Relaxed structures from a DFT study of randomly placed Al vacancies in Al3Zr (Pm-3m); 5.8 per 100 lattice sites, or 8% of the Al sites

They can include metastable forms, forms that only their symmetry keeps from distorting, and reference structures, such as a clean host or a free molecule. Many lattices were held, and may come from another functional. Learned potentials proposed many of the starting structures, and made any amorphous part.

A periodic cell (144 Al and 52 Zr atoms), relaxed in PBEsol with the lattice free:
196
Lattice="-0.0023 -12.1646 -8.1162 -0.0036 -8.1015 12.1619 -16.2139 -0.0043 0.0019" pbc="T T T"
Zr -12.167 -12.165 -8.106
Zr -8.101 -12.163 -8.111
Al -10.127 -12.184 -6.077
Al -6.046 -12.23 -6.097
Al -2.037 -12.157 -6.088
Al -14.223 -12.095 -6.077
Al -12.098 -10.1 -6.077
Al -4.106 -10.129 -6.088
Al -8.098 -10.042 -6.085
Al -14.183 -14.228 -4.063
Al -6.041 -14.193 -4.093
Al -2.08 -14.191 -4.11
Zr -12.168 -12.172 -4.059
Zr -8.103 -12.168 -4.058
Al -14.219 -10.083 -4.062
Al -10.124 -10.094 -4.097
Al -6.089 -10.093 -4.137
Al -1.983 -10.134 -4.106
Zr -12.139 -8.14 -4.061
Zr -0.039 -8.097 -4.052
Al -6.077 -6.096 -4.055
Al -10.132 -14.242 -4.019
Zr -16.21 -12.194 -4.044
Zr -4.058 -12.131 -4.042
Zr -8.107 -8.102 -4.013
Zr -4.036 -8.109 -4.031
Al -2.007 -6.085 -4.049
Al -4.076 -14.196 -2.07
Al -10.14 -12.117 -2.051
Al -16.174 -10.091 -2.072
Al -12.225 -10.086 -2.054
Al -10.153 -8.098 -2.052
Al -16.134 -6.096 -2.075
Al -12.28 -6.119 -2.087
Al -14.231 -4.047 -2.066
Al -8.132 -14.266 -2.049
Al -12.127 -14.241 -2.035
Al -0.015 -14.194 -2.046
Al -14.183 -12.199 -2.04
Al -2.025 -12.153 -2.049
Al -6.088 -12.124 -2.009
Al -8.067 -10.134 -2.007
Al -4.09 -10.135 -2.006
Al -6.073 -8.161 -2.018
Al -2.008 -8.099 -2.039
Al -8.059 -6.044 -2.038
Al -4.101 -6.031 -2.037
Al -10.112 -4.091 -2.037
Al -2.002 -4.028 -2.026
Al -10.135 -14.232 -0.051
Al -14.195 -6.124 -0.063
Zr -16.212 -16.224 -0.01
Zr -12.174 -16.228 0.012
Zr -8.082 -16.182 0.049
Zr -4.072 -16.215 -0.009
Al -14.188 -14.201 -0.024
Al -6.087 -14.162 -0.012
Al -2.028 -14.193 -0.009
Zr -12.159 -12.156 -0.018
Zr -8.137 -12.189 -0.018
Zr -4.035 -12.19 -0.014
Zr -0.003 -12.147 -0.019
Al -14.191 -10.088 -0.043
Al -10.11 -10.127 -0.007
Al -2.058 -10.129 -0.018
Zr -12.147 -8.107 0.005
Zr -8.129 -8.077 -0.015
Zr -4.038 -8.081 -0.014
Zr -0.023 -8.11 0.005
Al -10.154 -6.083 -0.015
Al -6.081 -6.065 -0.041
Al -2.016 -6.071 -0.011
Zr -16.212 -4.081 0.024
Zr -12.173 -4.068 -0.015
Zr -8.131 -4.066 0.025
Zr -4.037 -4.076 -0.005
Al -6.053 -2.066 -0.003
Al -14.229 -2.044 -0.038
Al -10.134 -2.035 -0.009
Al -2.032 -2.03 0.007
Zr -0.004 -0.007 0.012
Al -12.173 -18.252 2.032
Al -8.12 -18.236 2.002
Al -4.042 -18.243 2.025
Al -14.194 -16.222 2.03
Al -10.146 -16.221 2.022
Al -6.078 -16.212 2.047
Al -2.026 -16.214 2.023
Al -16.214 -14.189 2.022
Al -12.161 -14.192 2.021
Al -8.106 -14.184 2.032
Al -4.058 -14.186 2.029
Al -14.191 -12.15 2.008
Al -10.133 -12.182 2.026
Al -2.03 -12.157 2.024
Al -6.088 -12.128 1.986
Al -16.212 -10.135 2.019
Al -12.17 -10.131 2.022
Al -8.066 -10.134 1.977
Al -4.103 -10.13 1.977
Al -14.193 -8.075 2.038
Al -10.137 -8.085 2.031
Al -6.085 -8.125 1.976
Al -2.029 -8.103 2.019
Al -8.098 -6.081 2.043
Al -4.07 -6.052 2.022
Al -10.145 -4.072 2.045
Al -6.037 -4.019 2
Al -2.072 -4.016 2.021
Al -16.186 -2.011 2.002
Al -12.187 -2.035 2.021
Al -8.119 -2.031 2.027
Al -0.004 -18.266 2.057
Al -16.184 -6.079 2.062
Al -12.196 -6.084 2.071
Al -14.187 -4.114 2.058
Zr -16.214 -16.194 4.045
Zr -12.192 -16.221 4.043
Zr -8.116 -16.219 4.004
Zr -4.027 -16.217 4.038
Al -14.192 -14.192 4.044
Al -10.129 -10.133 4.044
Al -2.042 -10.128 4.039
Zr -8.111 -8.12 4.03
Zr -4.067 -8.096 4.043
Al -1.999 -6.078 4.047
Zr -12.151 -4.046 4.036
Zr -8.077 -4.034 3.995
Zr -0.028 -4.025 4.046
Al -14.238 -18.236 4.118
Al -10.135 -18.201 4.104
Al -6.085 -18.199 4.105
Al -1.987 -18.247 4.101
Al -10.148 -14.237 4.127
Al -6.083 -14.23 4.102
Al -2.024 -14.186 4.075
Zr -16.21 -12.157 4.065
Zr -12.169 -12.165 4.06
Zr -8.101 -12.164 4.064
Zr -4.067 -12.153 4.059
Al -14.187 -10.118 4.066
Al -6.087 -10.121 4.077
Zr -12.144 -8.129 4.059
Zr -0.019 -8.134 4.053
Al -6.127 -6.087 4.08
Al -10.118 -6.042 4.133
Zr -4.065 -4.091 4.084
Al -14.185 -8.055 6.04
Al -16.174 -6.078 6.037
Al -12.173 -6.053 6.049
Al -14.166 -4.096 6.037
Al -14.206 -16.207 6.14
Al -2.006 -16.247 6.089
Al -8.101 -14.295 6.078
Al -16.174 -14.218 6.131
Al -12.187 -14.232 6.125
Al -4.096 -14.236 6.087
Al -14.183 -12.223 6.133
Al -10.137 -12.161 6.08
Al -6.087 -12.155 6.114
Al -2.036 -12.165 6.085
Al -16.211 -10.137 6.114
Al -12.174 -10.13 6.091
Al -8.109 -10.099 6.089
Al -4.063 -10.117 6.094
Al -10.098 -8.067 6.084
Al -6.125 -8.073 6.095
Al -2.028 -8.098 6.084
Al -4.041 -6.082 6.087
Al -6.158 -4.093 6.076
Al -2.027 -4.053 6.077
Al -10.098 -6.03 7.994
Al -10.165 -14.231 8.061
Zr -8.132 -12.173 8.068
Zr -4.038 -12.155 8.086
Zr -0.027 -12.162 8.078
Zr -12.145 -12.14 8.113
Al -14.232 -10.153 8.135
Al -6.089 -10.167 8.148
Al -10.132 -10.127 8.113
Zr -16.206 -8.079 8.088
Zr -12.17 -8.097 8.107
Zr -8.112 -8.115 8.137
Zr -4.059 -8.107 8.12
Al -14.188 -6.082 8.134
Al -6.125 -6.067 8.067
Al -2.02 -6.076 8.105
Al -1.986 -10.127 8.156
Al -8.053 -10.184 10.145
Al -12.149 -10.131 10.137
Al -1.987 -8.162 10.144
Al -10.131 -8.088 10.14
Al -4.118 -10.176 10.165
Al -14.234 -8.15 10.15
Al -6.083 -8.071 10.151
Zr -4.053 -8.087 12.141

A periodic cell (144 Al and 52 Zr atoms), relaxed in PBEsol with the lattice free:
196
Lattice="-12.1692 -8.1111 -4.0474 -8.1196 4.05 12.1739 -4.0458 12.158 -8.1092" pbc="T T T"
Al -12.142 6.076 -10.17
Al -14.173 4.064 -10.133
Al -14.198 2.023 -8.109
Zr -12.16 4.039 -8.101
Zr -16.176 4.082 -8.102
Al -10.133 6.069 -8.12
Al -14.172 6.16 -8.09
Zr -12.108 8.081 -8.148
Zr -8.106 8.123 -8.106
Al -6.076 10.134 -8.136
Al -14.157 -0.023 -6.079
Al -16.261 2.021 -6.124
Al -12.096 1.964 -6.056
Al -18.233 4.017 -6.121
Al -14.176 4.013 -6.071
Al -10.141 4.08 -6.074
Al -16.163 6.127 -6.08
Al -12.207 6.13 -6.084
Al -8.103 6.088 -6.085
Al -10.167 8.133 -6.091
Al -12.037 -1.992 -6.025
Al -8.148 1.978 -6.036
Al -6.073 8.138 -6.037
Al -8.067 10.134 -6.037
Al -4.093 10.139 -6.036
Al -6.068 12.12 -6.042
Zr -12.178 -4.07 -4.054
Zr -16.218 -0.006 -4.057
Zr -8.108 -0.018 -4.084
Al -14.197 2.017 -4.061
Zr -8.111 4.074 -4.073
Al -18.237 6.074 -4.075
Al -14.196 6.122 -4.065
Zr -4.018 8.078 -4.052
Al -10.125 10.134 -4.062
Al -14.155 -2.035 -4.04
Zr -12.213 0.022 -4.015
Al -18.244 2.03 -4.012
Al -10.105 1.954 -4.03
Al -6.137 1.976 -3.962
Zr -12.155 4.05 -4.046
Zr -4.091 4.048 -4.02
Zr -16.219 4.054 -4.047
Al -10.143 6.084 -4.048
Al -6.081 6.105 -4.049
Zr -16.242 8.087 -4.039
Zr -12.149 8.12 -4.025
Zr -8.134 8.088 -4.047
Al -14.224 10.133 -3.985
Zr -8.129 12.184 -4.05
Al -6.076 8.153 -2.071
Al -8.06 10.137 -2.067
Al -12.152 -6.075 -2.039
Al -14.189 -4.054 -2.029
Al -10.121 -3.976 -2
Al -16.226 -2.036 -2.021
Al -12.053 -2.017 -2.018
Al -8.143 -1.984 -2.025
Al -14.193 -0.01 -2.014
Al -10.097 -0.021 -2.039
Al -16.229 2.022 -2.012
Al -12.183 2.019 -2.016
Al -4.087 1.978 -2.031
Al -10.09 3.98 -2.032
Al -6.131 4.022 -2.021
Al -18.247 4.089 -1.968
Al -14.196 4.065 -2.027
Al -2.02 4.057 -2.05
Al -20.215 6.104 -1.967
Al -16.274 6.112 -1.976
Al -12.167 6.076 -2.023
Al -8.109 6.054 -2.026
Al -4.068 6.074 -2.026
Al -18.248 8.127 -1.983
Al -14.23 8.125 -2.042
Al -10.142 8.128 -2.019
Al -12.206 10.172 -2.016
Al -10.158 12.151 -2.021
Al -10.094 1.98 -0.053
Al -6.139 1.971 -0.097
Al -18.248 10.105 -0.059
Al -14.241 10.178 -0.091
Al -14.192 -6.103 0.003
Zr -16.223 -4.05 0.014
Zr -12.218 -4.074 -0.026
Al -14.157 -2.03 0.001
Al -6.125 -1.987 -0.035
Zr -16.228 -0.02 0.018
Zr -12.175 0.007 0.011
Zr -4.043 -0.01 0.026
Al -18.254 2.039 0.018
Al -14.197 2.016 0.01
Al -2.027 2.015 0.003
Zr -20.305 4.018 0.015
Zr -16.21 4.029 0.01
Zr -12.153 4.046 0.011
Zr -4.054 4.046 -0.01
Zr -8.115 4.067 0.028
Al -22.279 6.082 0.019
Al -14.223 6.075 0.01
Al -10.139 6.074 0.004
Al -6.083 6.087 -0.017
Zr -20.297 8.104 0.029
Zr -16.186 8.111 0.02
Zr -12.171 8.103 0.005
Zr -8.111 8.108 -0.003
Al -10.125 10.131 -0.01
Zr -12.148 12.151 0.034
Zr -8.094 12.161 0.006
Al -10.125 14.184 0.027
Zr -8.136 -0.023 0.055
Al -14.164 -4.035 2.036
Al -12.09 -2.078 2.029
Al -8.253 -2.082 1.992
Al -14.188 -0.029 2.048
Al -10.146 -0.037 2.019
Al -6.103 -0.023 1.998
Al -20.311 1.975 2.047
Al -16.233 2.018 2.046
Al -12.155 2.014 2.041
Al -8.118 2.009 2.003
Al -4.076 2.024 2.019
Al -14.198 4.048 2.041
Al -6.085 4.037 2.022
Al -22.308 4.075 2.042
Al -18.26 4.062 2.031
Al -20.228 6.075 2.001
Al -16.271 6.073 2
Al -12.163 6.073 2.041
Al -8.114 6.073 2.038
Al -18.249 8.047 2.003
Al -14.208 8.119 2.028
Al -6.078 8.098 2.03
Al -16.229 10.127 2.008
Al -12.176 10.132 2.035
Al -8.11 10.132 2.036
Al -18.255 12.137 2.036
Al -10.131 12.143 2.044
Al -14.21 12.163 2.012
Al -12.157 14.186 2.033
Al -16.211 -2.036 2.081
Al -18.276 -0.007 2.055
Al -10.141 4.042 2.053
Al -10.141 8.103 2.059
Zr -16.221 -4.088 4.043
Zr -16.229 0.014 4.048
Zr -12.187 0.004 4.023
Zr -8.105 -0.017 4.036
Zr -20.307 4.038 4.046
Zr -12.199 8.103 4.046
Zr -8.084 8.098 4.038
Al -18.208 -2.03 4.116
Zr -20.245 -0.002 4.108
Al -14.202 2.012 4.088
Al -10.151 1.962 4.105
Al -6.099 2.022 4.063
Al -18.245 2.065 4.091
Zr -12.168 4.049 4.082
Zr -8.124 4.046 4.069
Zr -16.205 4.054 4.065
Al -18.254 6.025 4.132
Al -14.208 6.067 4.064
Al -10.144 6.121 4.114
Al -6.086 6.07 4.07
Zr -16.229 8.09 4.077
Al -14.206 10.137 4.093
Al -10.144 10.086 4.1
Zr -12.169 12.16 4.075
Zr -12.16 16.201 4.055
Al -14.191 -2.035 4.159
Al -18.213 -4.016 6.095
Al -20.305 -2.034 6.098
Al -18.211 -0.019 6.133
Al -14.183 -0.043 6.099
Al -12.158 1.936 6.092
Al -16.29 2.017 6.13
Al -8.155 1.97 6.088
Al -4.058 2.027 6.082
Al -14.219 4.042 6.121
Al -10.144 4.042 6.094
Al -6.098 4.054 6.096
Al -12.153 6.118 6.105
Al -8.143 6.124 6.105
Al -14.189 8.073 6.107
Al -12.134 10.084 6.098
Al -18.216 -1.996 8.098
Zr -16.209 -0.002 8.143
Al -10.16 1.977 8.082
Zr -12.163 4.049 8.079
Zr -8.121 4.049 8.121
Al -10.149 6.126 8.077
Al -10.13 10.079 8.098
Zr -12.22 0.028 8.174
Al -14.247 2.063 8.167
Al -12.231 2.069 10.138
Al -10.183 4.046 10.124

A periodic cell (144 Al and 52 Zr atoms), relaxed in PBEsol with the lattice free:
196
Lattice="-4.056 12.1626 0.0018 -0.0022 -0.0032 -16.2358 -16.2277 -4.0554 -0.0029" pbc="T T T"
Al -10.16 -2.025 -16.222
Zr -16.231 4.048 -16.193
Zr -12.143 4.05 -16.211
Zr -4.053 4.077 -16.211
Al -10.137 6.077 -16.234
Al -6.083 6.078 -16.23
Zr -4.097 8.109 -16.217
Al -10.099 10.136 -16.202
Al -6.129 10.132 -16.206
Al -16.223 -2.038 -14.159
Al -8.152 -2.034 -14.204
Al -14.216 -0.03 -14.164
Al -10.162 0.002 -14.197
Al -6.029 -0.039 -14.204
Al -2.067 -0.04 -14.209
Al -16.232 2.022 -14.18
Al -12.2 2.02 -14.193
Al -8.079 2.015 -14.209
Al -4.038 2.009 -14.22
Al -18.26 4.042 -14.222
Al -10.135 4.05 -14.201
Al -6.076 4.044 -14.203
Al -14.201 4.051 -14.223
Al -2.017 4.073 -14.198
Al -16.234 6.073 -14.209
Al -12.152 6.091 -14.198
Al -8.114 6.101 -14.205
Al -4.054 6.085 -14.192
Al -18.264 8.127 -14.175
Al -14.208 8.092 -14.208
Al -10.093 8.148 -14.199
Al -6.139 8.137 -14.198
Al -4.037 10.123 -14.204
Al -12.223 -2.029 -14.141
Zr -16.24 0.009 -12.2
Zr -12.174 0.042 -12.189
Zr -8.109 -0.015 -12.178
Al -10.145 2.015 -12.176
Al -6.08 2.024 -12.155
Zr -8.111 4.048 -12.172
Zr -4.062 4.039 -12.164
Zr -16.227 4.075 -12.195
Zr -12.183 4.05 -12.167
Al -18.26 6.096 -12.155
Al -14.204 6.079 -12.16
Al -10.144 6.077 -12.165
Al -6.08 6.074 -12.189
Zr -16.223 8.058 -12.197
Zr -12.165 8.122 -12.169
Zr -4.051 8.097 -12.162
Al -10.084 10.136 -12.207
Al -6.122 10.118 -12.19
Zr -4.079 12.104 -12.209
Al -10.23 -2.031 -12.139
Zr -4.046 0.026 -12.148
Al -18.216 2.016 -12.113
Al -14.253 2.001 -12.119
Al -1.953 2.024 -12.136
Zr -8.112 8.071 -12.131
Al -14.245 -0.079 -10.153
Al -10.185 -0.045 -10.15
Al -1.929 4.05 -10.156
Al -14.259 8.147 -10.15
Al -18.27 8.306 -10.197
Al -8.093 10.136 -10.154
Al -6.074 -0.001 -10.13
Al -1.977 0.028 -10.146
Al -12.188 1.995 -10.143
Al -8.126 2.017 -10.138
Al -4.054 2.033 -10.14
Al -18.21 3.998 -10.142
Al -14.259 3.989 -10.132
Al -10.152 4.068 -10.134
Al -6.086 4.083 -10.065
Al -16.255 6.081 -10.143
Al -12.211 6.077 -10.142
Al -8.074 6.067 -10.092
Al -4.095 6.066 -10.103
Al -10.141 8.105 -10.112
Al -6.077 8.068 -10.1
Al -12.135 10.138 -10.146
Al -4.029 10.155 -10.146
Al -18.22 2.018 -8.163
Al -14.243 1.982 -8.155
Al -1.972 2.026 -8.16
Zr -3.987 4.019 -8.151
Al -14.206 -1.995 -8.147
Al -10.191 -2.026 -8.15
Zr -16.24 -0.006 -8.123
Zr -12.156 0.014 -8.138
Zr -8.102 -0.006 -8.106
Zr -4.049 0.006 -8.114
Al -10.153 2.017 -8.116
Al -6.078 2.107 -8.076
Zr -8.176 4.031 -8.135
Zr -16.23 4.07 -8.087
Zr -12.183 4.057 -8.11
Al -18.257 6.081 -8.145
Al -14.216 6.082 -8.127
Al -10.13 6.123 -8.063
Zr -16.251 8.097 -8.099
Zr -12.207 8.111 -8.146
Zr -8.108 8.118 -8.134
Zr -4.026 8.107 -8.115
Al -10.136 10.09 -8.072
Al -6.075 10.107 -8.113
Zr -4.05 12.144 -8.096
Al -4.138 6.034 -6.15
Al -16.184 -1.981 -6.112
Al -12.239 -1.978 -6.122
Al -10.168 -0.002 -6.099
Al -6.074 0.006 -6.093
Al -2.024 0.024 -6.092
Al -16.163 1.978 -6.111
Al -12.261 1.97 -6.106
Al -8.043 2.071 -6.086
Al -4.066 2.076 -6.081
Al -18.261 4.016 -6.074
Al -10.127 4.027 -6.094
Al -14.194 4.077 -6.076
Al -2.001 4.073 -6.094
Al -16.246 6.076 -6.082
Al -12.151 6.132 -6.093
Al -8.059 6.065 -6.122
Al -18.262 8.08 -6.082
Al -14.2 8.112 -6.088
Al -6.112 8.071 -6.139
Al -12.144 10.086 -6.093
Al -8.14 10.087 -6.094
Al -4.052 10.128 -6.09
Zr -16.226 -4.05 -4.059
Al -14.205 -1.977 -4.109
Al -10.149 -2.018 -4.066
Zr -8.103 0.002 -4.073
Zr -4.057 -0.018 -4.092
Al -14.203 2.03 -4.053
Al -10.148 2.026 -4.074
Al -6.035 2.076 -4.068
Zr -16.221 4.04 -4.098
Zr -12.153 4.053 -4.101
Zr -4.021 4.092 -4.087
Al -6.08 6.032 -4.104
Al -10.132 6.128 -4.138
Zr -16.237 8.113 -4.059
Zr -4.091 8.099 -4.092
Al -10.139 10.087 -4.104
Al -6.085 10.134 -4.08
Zr -16.25 0.005 -4.036
Zr -12.154 0.001 -4.037
Al -2.064 2.032 -4.03
Al -18.26 2.068 -4.031
Zr -8.13 4.058 -4.049
Al -18.262 6.017 -4.007
Al -14.207 6.036 -4.02
Zr -12.208 8.11 -4.03
Zr -8.083 8.103 -4.038
Al -14.212 0.002 -2.059
Al -6.035 0.045 -2.052
Al -6.023 4.036 -2.066
Al -10.144 8.086 -2.063
Al -16.203 -2.027 -2.034
Al -12.184 -2.018 -2.033
Al -8.086 -2.015 -2.029
Al -10.151 0.014 -2.03
Al -2.063 0.033 -2.034
Al -8.117 2.033 -2.043
Al -16.234 2.115 -2.031
Al -12.229 2.079 -2.038
Al -2.061 4.015 -2.025
Al -10.167 4.07 -2.046
Al -16.234 5.975 -2.032
Al -12.203 6.041 -2.037
Al -8.095 6.069 -2.043
Al -4.023 6.094 -2.037
Al -18.252 8.12 -2.041
Al -14.219 8.117 -2.024
Al -6.061 8.092 -2.038
Al -4.049 10.097 -2.031
Al -8.124 10.154 -2.022
Al -18.255 2.074 -0.054
Al -14.207 -2.029 -0.012
Zr -16.225 0.006 -0.005
Zr -12.187 0.004 -0.002
Zr -8.107 0.001 0
Zr -4.056 -0.002 -0.004
Al -10.144 2.029 -0.002
Al -6.028 2.031 -0.045
Al -2.054 2.027 -0.021
Al -14.208 2.068 -0.033
Zr -8.095 4.046 -0.004
Al -18.259 6.032 -0.045
Al -14.201 6.035 -0.046
Zr -16.235 8.105 0
Zr -12.163 8.111 -0.003
Zr -8.121 8.08 -0.034
Zr -4.055 12.158 -0.002
